Relaxed structures: amorphous Ge50S45Se5

A learned potential made each cell by melting and quenching, and DFT then relaxed it at 0 K.

A cell of the glass, with its volume free (Ge50S45Se5), relaxed in r2SCAN+rVV10:
100
Lattice="13.4142 0 0 0 13.4142 0 0 0 13.4142" pbc="T T T"
S 7.34 0.208 0.078
Ge 12.089 9.146 0.369
Ge 2.63 7.917 0.458
S 12.664 1.755 0.72
Ge 8.81 9.724 0.82
Ge 12.589 5.445 0.989
Ge 2.224 4.098 1.234
Ge 7.002 8.118 1.835
S 8.576 6.293 1.997
S 12.126 7.331 2.026
S 4.932 12.178 1.979
S 4.376 2.215 2.065
Ge 0.002 3.399 2.11
S 10.702 10.088 2.102
Ge 3.106 0.26 2.337
Se 9.329 2.777 2.252
Ge 7.205 4.282 2.285
Ge 6.829 0.24 2.47
Se 0.707 10.241 2.552
S 5.051 6.257 2.907
Ge 2.276 8.501 2.874
Ge 10.602 12.389 2.906
S 8.227 11.751 3.095
Ge 3.247 5.009 3.272
Ge 10.172 7.161 3.595
S 1.584 6.506 3.911
S 3.852 9.475 4.019
Ge 13.323 2.252 4.322
Ge 10.013 3.539 4.399
S 11.32 5.302 4.537
Ge 6.551 10.958 4.726
Ge 0.847 13.262 4.841
S 3.205 13.364 4.802
S 7.117 8.665 4.864
Ge 4.956 7.616 5.005
Ge 0.276 10.656 4.965
S 11.497 11.696 4.996
S 11.269 1.87 5.199
Ge 3.125 3.734 5.449
S 12.663 8.467 5.367
S 8.102 3.811 5.504
Ge 10.485 9.568 5.613
S 0.865 3.727 5.855
Ge 3.767 1.516 6.342
Ge 1.345 6.161 6.469
Se 6.09 1.319 6.703
Se 8.052 11.472 6.769
S 3.431 5.29 6.996
S 0.442 13.399 7.123
S 4.374 11.386 7.188
Ge 8.756 4.803 7.508
Ge 10.71 6.498 7.519
Ge 7.651 8.844 7.506
Ge 12.754 8.416 7.729
Ge 6.175 12.585 7.712
S 2.949 8.44 7.839
S 11.055 9.976 7.894
S 6.874 6.069 7.95
Ge 2.128 1 8.171
Ge 5.055 9.505 8.302
Ge 12.492 2.517 8.426
S 12.299 4.938 8.533
Ge 1.31 10.097 8.502
S 1.29 2.793 9.24
S 8.409 3.379 9.255
S 9.749 12.886 9.299
Ge 2.21 7.05 9.697
S 10.077 6.951 9.818
S 6.305 12.805 9.945
Ge 6.957 4.99 9.993
S 8.083 9.589 10.043
Se 3.098 13.197 9.953
S 4.917 3.946 10.245
S 13.083 12.132 10.18
Ge 10.433 9.284 10.315
Ge 12.214 6.233 10.51
Ge 8.193 11.774 10.492
S 0.839 8.912 10.631
S 4.361 7.472 10.7
S 11.741 2.018 10.839
Ge 4.389 9.894 10.808
Ge 11.28 13.202 10.843
Ge 1.202 13.266 11.405
Ge 0.513 2.278 11.925
Ge 2.303 9.827 12.126
Ge 8.167 5.721 12.157
Ge 4.859 4.089 12.465
S 5.638 10.461 12.626
S 11.261 4.84 12.721
S 10.041 8.408 12.79
Ge 4.554 6.611 12.868
S 6.65 7.45 12.917
Ge 8.641 11.864 12.905
S 10.806 12.614 12.944
Ge 4.992 12.696 13.038
S 1.761 11.811 13.085
Ge 10.586 2.576 13.235
S 7.013 3.87 13.198
Ge 3.347 2.32 13.356
S 1.282 6.021 13.371

A cell of the glass, with its volume free (Ge50S45Se5), relaxed in r2SCAN+rVV10:
100
Lattice="13.4819 0 0 0 13.4819 0 0 0 13.4819" pbc="T T T"
Ge 10.925 5.106 0.062
Se 8.891 12.511 0.168
Ge 3.181 4.823 0.544
Ge 3.393 10.822 0.55
S 13.151 5.694 0.768
Se 5.501 11.89 0.907
Ge 1.02 3.791 1.192
Ge 3.722 8.418 1.254
S 13.074 9.184 1.36
Ge 12.02 11.228 1.552
Ge 7.418 5.982 1.683
S 11.796 1.546 1.967
Ge 9.544 11.208 2.01
S 2.167 12.059 1.965
Ge 9.829 6.28 2.156
Ge 5.981 7.911 2.259
S 4.131 5.071 2.539
Ge 12.506 6.941 2.623
Ge 4.189 12.703 2.714
Ge 7.809 9.527 2.794
S 4.035 1.439 2.948
S 2.341 8.352 2.987
S 7.19 4.084 3.174
S 0.996 3.42 3.436
S 7.098 0.171 3.478
Ge 0.013 0.93 3.572
S 9.432 8.081 3.58
Ge 10.278 1.766 3.678
Ge 9.495 4.242 3.706
S 12.579 11.823 3.731
Ge 9.24 12.97 3.756
Ge 3.001 6.427 4.026
Ge 0.619 5.556 4.222
Ge 5.343 7.078 4.515
S 4.401 11.361 4.487
Ge 6.507 10.534 4.827
Ge 4.411 1.735 5.157
Ge 6.289 4.879 5.218
S 11.957 1.735 5.345
S 0.063 8.729 5.465
Ge 6.623 0.751 5.628
Ge 12.326 10.554 5.557
S 4.258 3.877 5.731
S 9.736 5.039 5.769
S 2.636 0.724 6.063
S 5.736 8.705 6.102
S 10.206 10.084 6.067
Ge 9.478 12.209 6.079
S 8.294 2.059 6.322
S 13.396 5.197 6.275
Ge 7.115 12.075 6.693
Ge 11.42 0.018 6.798
Ge 12.198 7.163 6.776
Ge 3.46 9.605 6.779
Ge 7.938 4.345 7.022
S 13.124 12.079 7.03
S 2.809 7.377 7.235
Ge 2.961 1.21 8.224
Ge 0.732 7.565 8.283
S 5.168 1.451 8.638
S 1.852 3.113 8.64
S 11.596 3.324 8.788
Ge 11.178 1.136 8.926
S 4.424 10.152 8.966
Ge 6.399 11.362 8.987
S 0.793 9.659 9.249
S 2.195 12.908 9.245
Ge 3.728 6.158 9.261
Se 8.297 10.027 9.495
Ge 11.7 9.895 9.553
S 9.29 0.224 9.685
S 7.172 6.731 9.839
Ge 13.477 2.671 9.859
S 11.07 7.572 9.899
S 8.303 3.578 9.977
S 1.48 6.379 10.182
S 12.869 0.551 10.265
Ge 5.542 13.375 10.258
Ge 4.107 8.405 10.57
S 4.726 4.175 10.972
Ge 6.815 4.874 11.051
Ge 8.671 1.758 11.197
Ge 7.559 8.506 11.175
Ge 1.589 8.567 11.197
Ge 3.271 13.148 11.205
S 12.007 10.704 11.709
S 0.16 3.722 11.779
Se 6.66 0.857 12.083
Ge 10.935 7.226 12.088
S 5.629 9.184 12.096
S 2.405 11.253 12.055
S 2.856 1.463 12.487
Ge 12.812 8.825 12.584
S 10.205 2.2 12.671
S 8.962 8.27 12.872
Ge 0.453 1.813 13.099
Ge 4.783 3.049 13.086
S 3.034 6.974 13.157
Ge 11.148 0.049 13.323
Se 7.48 4.48 13.299

A cell of the glass, with its volume free (Ge50S45Se5), relaxed in r2SCAN+rVV10:
100
Lattice="13.355 0 0 0 13.355 0 0 0 13.355" pbc="T T T"
S 11.058 12.352 0.219
S 7.822 0.233 0.342
Ge 0.149 11.901 0.358
S 5.153 5.377 0.619
S 10.504 6.071 0.714
Ge 8.444 7.297 0.953
Ge 5.949 3.174 1.129
Ge 2.729 4.642 1.136
Ge 12.759 6.774 1.138
Ge 6.654 11.698 1.237
S 4.554 12.966 1.35
Ge 9.417 1.525 1.514
Ge 10.111 10.611 1.516
Se 5.091 8.882 1.722
S 8.091 3.639 1.752
S 12.181 9.156 1.793
Ge 12.875 1.359 2.364
Ge 4.797 6.671 2.537
S 0.184 12.621 2.603
S 4.499 2.863 2.787
S 2.624 6.343 2.862
S 1.219 2.569 3.259
Se 8.926 8.39 3.372
Ge 3.831 12.544 3.497
S 9.169 0.677 3.755
Ge 11.288 8.629 3.782
S 10.753 3.856 3.925
Ge 11.151 1.668 4.04
Ge 8.467 3.604 4.163
S 1.335 9.721 4.208
S 5.816 13.165 4.438
Ge 2.214 0.922 4.478
Ge 8.381 6.194 4.478
S 12.329 6.859 4.614
Ge 5.968 6.743 4.703
Ge 3.405 10.37 4.708
Ge 5.686 2.39 4.825
S 11.279 10.484 5.006
Ge 2.908 4.493 5.166
Ge 5.085 8.828 5.782
Ge 0.075 10.778 5.826
S 3.507 2.08 5.947
S 5.104 5.073 5.907
Ge 0.478 13.263 5.968
S 11.958 1.182 6.063
S 6.747 10.31 6.119
Ge 11.261 6.462 6.569
S 9.049 6.726 6.607
S 3.307 11.622 6.608
Ge 5.548 12.225 6.6
Se 1.663 5.8 7.089
S 7.271 1.921 7.211
S 11.679 4.463 7.347
Ge 9.295 13.333 7.314
Ge 9.974 9.633 7.427
Ge 0.653 9.124 7.658
S 11.151 11.673 7.987
S 11.847 8.118 8.077
Ge 4.427 8.169 8.15
Ge 0.73 0.34 8.47
Ge 6.043 0.495 8.635
Ge 8.442 3.295 8.653
S 4.336 3.439 8.738
S 6.183 6.749 8.663
Ge 0.059 4.951 8.84
S 10.237 1.597 8.877
Ge 2.198 7.337 8.956
S 7.905 12.448 9.139
S 0.693 2.544 9.25
S 2.799 0.034 9.345
S 4.706 10.038 9.424
Ge 2.888 2.218 9.829
S 8.95 9.06 9.788
Se 0.668 10.464 9.811
Ge 12.401 12.351 9.818
Ge 7.222 7.705 10.397
Ge 9.133 0.486 10.598
S 3.144 5.947 10.692
Ge 4.986 4.312 10.82
Se 7.647 2.398 11.042
Ge 11.757 3.974 11.026
Ge 10.551 8.573 11.359
Ge 5.503 9.214 11.36
Ge 10.418 11.782 11.405
S 7.986 6.005 11.673
Ge 10.311 6.075 11.729
S 3.475 2.722 11.911
Ge 12.895 9.674 11.934
S 6.138 11.266 12.158
S 10.757 2.279 12.338
S 0.232 7.36 12.281
S 0.69 0.434 12.409
Ge 3.894 12.311 12.372
Ge 5.891 1.325 12.612
S 0.056 4.108 12.723
Ge 2.425 6.57 12.753
Ge 3.8 8.642 13.044
S 2.543 10.464 12.983
S 9.099 9.305 13.134
Ge 12.763 2.043 13.319

A cell of the glass, with its volume free (Ge50S45Se5), relaxed in r2SCAN+rVV10:
100
Lattice="13.3433 0 0 0 13.3433 0 0 0 13.3433" pbc="T T T"
Ge 1.368 10.604 0.154
Ge 5.246 9.034 0.264
Ge 10.443 5.327 0.352
S 13.327 12.522 0.354
Ge 9.167 7.41 0.531
S 12.732 7.865 0.647
Ge 10.583 1.12 0.706
S 5.512 5.285 0.697
Ge 11.387 11.259 0.724
S 6.257 12.928 0.778
Se 2.858 1.413 0.869
Ge 6.772 7.193 1.009
Ge 5.205 1.564 1.302
Ge 4.619 11.255 1.286
S 8.645 1.862 1.938
Ge 2.793 3.655 2.178
Ge 13.017 5.088 2.204
S 9.804 8.68 2.29
S 10.727 4.831 2.583
Ge 1.714 9.548 2.577
Ge 8.126 12.803 2.585
Ge 13.298 13.193 2.742
S 0.608 3.178 2.841
Se 11.465 11.524 3.045
S 6.901 6.781 3.212
Ge 3.902 8.225 3.187
S 6.74 10.389 3.163
Ge 3.851 12.455 3.365
S 1.74 11.616 3.637
Ge 8.045 8.619 3.696
Ge 5.203 1.737 3.818
Ge 9.407 3.051 3.9
S 0.038 8.769 3.965
S 2.76 6.28 4.116
Ge 0.458 6.583 4.06
S 6.141 3.729 4.278
S 11.08 1.465 4.471
S 6.789 0.306 4.565
S 3.183 1.704 4.898
Ge 5.672 11.422 4.959
S 3.859 9.273 5.271
S 10.689 9.032 5.716
S 9.052 12.21 5.935
Ge 8.483 8.81 6.083
S 12.634 12.133 6.103
S 11.062 4.562 6.211
Ge 13.064 5.608 6.327
Ge 11.429 2.367 6.445
Ge 5.692 4.238 6.412
Ge 3.311 7.352 6.395
Ge 10.772 11.045 6.649
Ge 3.452 3.098 6.664
Ge 7.339 10.904 6.925
Ge 5.818 6.643 6.99
Se 2.836 11.792 7.203
Se 8.283 6.815 7.319
S 0.138 1.914 7.446
Ge 1.262 4.025 7.554
Ge 0.581 11.052 7.623
Ge 1.088 8.565 7.659
S 7.195 3.233 7.874
S 12.558 7.141 7.908
S 10.217 1.354 8.023
S 5.538 9.36 8.437
S 4.081 1.928 8.454
Ge 6.782 13.122 8.488
S 10.836 10.576 8.862
Ge 3.193 13.305 8.959
S 5.147 5.967 9.119
Ge 12.081 0.989 9.235
Ge 8.541 10.65 9.264
S 1.531 4.748 9.644
Ge 6.498 4.305 9.725
Ge 13.224 12.122 9.736
S 11.294 4.555 9.822
Ge 7.139 8.427 9.851
Se 1.627 8.664 10.058
S 5.058 12.704 10.096
Ge 12.985 6.128 10.242
S 8.3 12.67 10.158
Ge 4.398 10.344 10.351
S 1.588 0.16 10.458
Ge 11.828 2.755 10.946
S 8.138 5.299 10.891
S 5.412 2.928 11.169
Ge 0.195 10.145 11.279
S 9.763 2.029 11.831
S 6.313 9.914 11.79
Ge 2.114 2.852 11.913
S 9.687 8.499 11.943
Ge 3.996 5.97 12.179
Ge 8.717 3.941 12.594
Ge 11.685 9.25 12.615
S 13.163 2.695 12.693
S 3.247 11.69 12.861
Ge 12.951 5.721 13.022
S 3.315 8.025 13.127
Ge 6.399 3.278 13.156
S 2.269 4.815 13.316
S 9.668 12.427 13.279

A cell of the glass, with its volume free (Ge50S45Se5), relaxed in r2SCAN+rVV10:
100
Lattice="13.3729 0 0 0 13.3729 0 0 0 13.3729" pbc="T T T"
S 1.134 8.135 0.005
Ge 3.692 0.066 0.128
Ge 9.034 8.855 0.237
S 11.258 9.402 0.438
S 8.891 3.134 0.522
Se 11.707 5.732 0.654
S 4.537 7.047 0.701
Ge 1.287 10.59 0.805
Ge 8.036 6.639 0.946
S 5.371 2.716 0.962
S 7.848 10.569 1.166
Ge 4.762 10.261 1.275
Ge 7.234 1.323 1.392
Ge 2.625 7.638 1.644
S 1.781 0.439 1.707
Ge 9.607 4.888 1.697
S 5.078 12.582 2.023
Ge 1.716 2.749 2.053
Ge 6.06 6.794 2.456
Ge 4.085 3.235 2.732
S 2.78 9.592 2.733
Ge 12.708 3.371 2.867
S 1.653 6.171 2.973
Ge 10.858 11.128 3.029
S 11.737 1.235 3.279
Ge 12.564 7.578 3.436
Ge 3.189 12.965 3.487
S 6.257 8.722 3.648
S 10.429 8.831 3.79
S 13.036 11.416 3.837
S 7.913 1.233 3.883
S 9.855 4.344 3.877
Ge 5.111 5.105 3.998
Ge 9.946 2.066 4.234
S 4.13 1.607 4.319
Ge 7.494 12.29 4.722
Ge 3.03 6.197 4.927
Ge 0.133 9.509 4.872
S 0.042 3.929 5.073
Ge 4.608 8.169 5.143
Ge 7.066 4.147 5.342
S 9.775 11.814 5.294
Ge 12.36 5.971 5.515
Ge 9.785 9.462 5.99
S 4.216 10.363 6.069
S 7.787 6.202 6.23
Ge 1.92 10.443 6.426
S 10.154 2.017 6.488
Ge 12.766 2.005 6.559
Ge 3.45 0.476 6.661
S 1.48 12.607 6.726
Ge 3.311 4.109 6.932
S 0.749 6.794 6.873
S 12.151 9.846 6.896
S 7.141 13.31 6.915
S 5.57 3.147 7.047
Ge 6.037 7.332 7.041
Ge 10.67 4.986 7.316
Ge 9.403 13.289 7.737
S 2.22 2.146 7.795
S 7.004 9.242 7.9
Ge 12.705 7.954 8.062
S 12.596 3.677 8.249
Ge 5.204 10.519 8.255
Ge 5.309 13.033 8.37
S 10.834 6.928 8.687
Ge 6.565 3.912 8.938
S 3.167 5.411 8.917
Ge 1.816 10.185 8.911
Ge 5.309 5.998 9.039
Ge 9.095 3.597 9.125
Se 12.325 0.112 9.163
Ge 7.993 6.998 9.75
S 3.788 9.492 9.705
S 8.834 1.298 9.817
S 0.443 8.681 9.977
Ge 0.864 12.282 9.963
Ge 13.122 2.231 10.055
Se 10.582 10.09 10.119
Ge 6.641 0.735 10.248
Ge 2.349 2.442 10.234
S 2.607 0.145 10.617
S 5.589 2.698 10.6
Se 13.313 5.567 10.879
S 5.94 6.986 10.953
S 7.122 10.561 11.015
S 9.178 5.191 11.106
Ge 8.707 8.965 11.132
Ge 1.96 7.121 11.275
Ge 11.101 6.768 11.459
S 11.742 2.534 11.869
S 0.051 11.732 12.102
Ge 11.325 10.976 12.157
S 6.438 0.093 12.445
Ge 7.317 4.744 12.641
Ge 7.924 11.804 12.654
Se 10.032 12.879 12.687
Ge 12.993 4.129 12.771
S 3.204 11.096 12.927
S 1.718 3.674 13.3

A cell of the glass, with its volume free (Ge50S45Se5), relaxed in r2SCAN+rVV10:
100
Lattice="13.4441 0 0 0 13.4441 0 0 0 13.4441" pbc="T T T"
Ge 7.272 3.707 0.107
Ge 7.34 8.503 0.155
S 2.593 1.97 0.313
Ge 9.387 12.792 0.26
Ge 12.043 4.281 0.824
S 8.462 10.606 0.757
Ge 6.052 12.88 0.762
S 12.656 2.154 0.897
S 6.305 5.836 0.875
Ge 1.599 8.633 0.964
S 11.718 9.359 1.029
S 9.133 7.316 1.13
S 3.647 7.534 1.091
Ge 2.188 11.021 1.247
Ge 4.356 1.116 1.582
Ge 12.161 11.549 1.647
S 5.698 2.926 1.725
Ge 4.254 5.096 1.741
Ge 5.472 8.861 1.916
Ge 4.58 11.158 1.86
Ge 1.01 2.208 2.313
Ge 13.014 7.856 2.337
S 8.779 3.947 2.463
Ge 9.699 9.483 2.484
S 0.681 11.975 2.647
Se 1.184 4.683 2.695
Ge 9.379 0.385 2.794
Ge 7.866 6.133 2.77
Ge 12.295 5.399 3.106
S 10.729 11.927 3.31
S 7.29 12.845 3.259
Ge 3.827 1.451 4.032
S 4.163 11.635 4.048
Ge 7.487 3.088 4.147
Ge 3.841 4.092 4.086
Se 6.34 8.519 4.183
S 12.735 9.203 4.185
S 2.31 7.618 4.547
Ge 6.294 0.948 4.594
Se 12.166 2.229 4.721
S 5.971 4.699 4.743
Ge 2.182 13.338 5.26
Ge 5.341 10.31 5.401
Ge 2.729 5.741 5.642
Ge 1.446 9.576 5.657
Ge 12.022 7.634 5.839
S 8.766 3.61 5.95
S 9.442 13.419 5.981
Ge 10.281 2.007 6.134
Ge 0.433 1.469 6.253
S 10.306 9.378 6.518
S 0.777 5.238 6.646
Ge 7.276 0.346 6.841
S 6.681 11.492 6.848
Ge 6.813 6.018 7.001
S 3.9 9.651 6.981
S 4.249 6.421 7.293
S 3.463 13.337 7.269
S 12.891 13.181 7.43
S 0.153 8.527 7.46
Ge 0.951 3.316 7.845
S 9.909 6.093 7.755
S 10.853 2.595 8.233
Ge 9.391 8.178 8.188
Ge 12.046 10.227 8.166
S 3.156 3.097 8.349
Se 7.025 8.383 8.301
Ge 4.569 11.456 8.316
S 6.902 4.398 8.858
Ge 11.642 0.674 9.05
Ge 3.604 5.169 9.067
Ge 1.996 0.058 9.251
S 1.594 11.079 9.411
Ge 6.308 1.04 9.469
S 10.147 12.561 9.547
Ge 9.217 4.846 9.64
S 10.518 9.048 9.913
Ge 13.271 3.444 10.088
S 1.916 6.215 10.084
S 6.929 12.185 10.416
Ge 5.582 5.429 10.45
S 3.891 0.429 10.704
S 12.737 1.375 10.853
S 8.056 1.891 10.871
Ge 6.638 7.85 10.874
Ge 11.642 5.163 11.133
S 8.514 6.452 11.232
Ge 8.773 13.281 11.267
Ge 2.104 10.475 11.47
Ge 1.494 4.529 11.563
Se 4.418 9.99 11.629
Ge 10.59 7.466 11.728
S 5.233 3.595 11.842
Ge 5.008 12.362 11.928
S 1.008 8.654 12.205
S 10.415 4.063 12.713
S 13.394 5.649 12.821
S 1.7 12.178 12.835
Ge 3.36 4.026 13.12
S 11.578 12.424 13.146
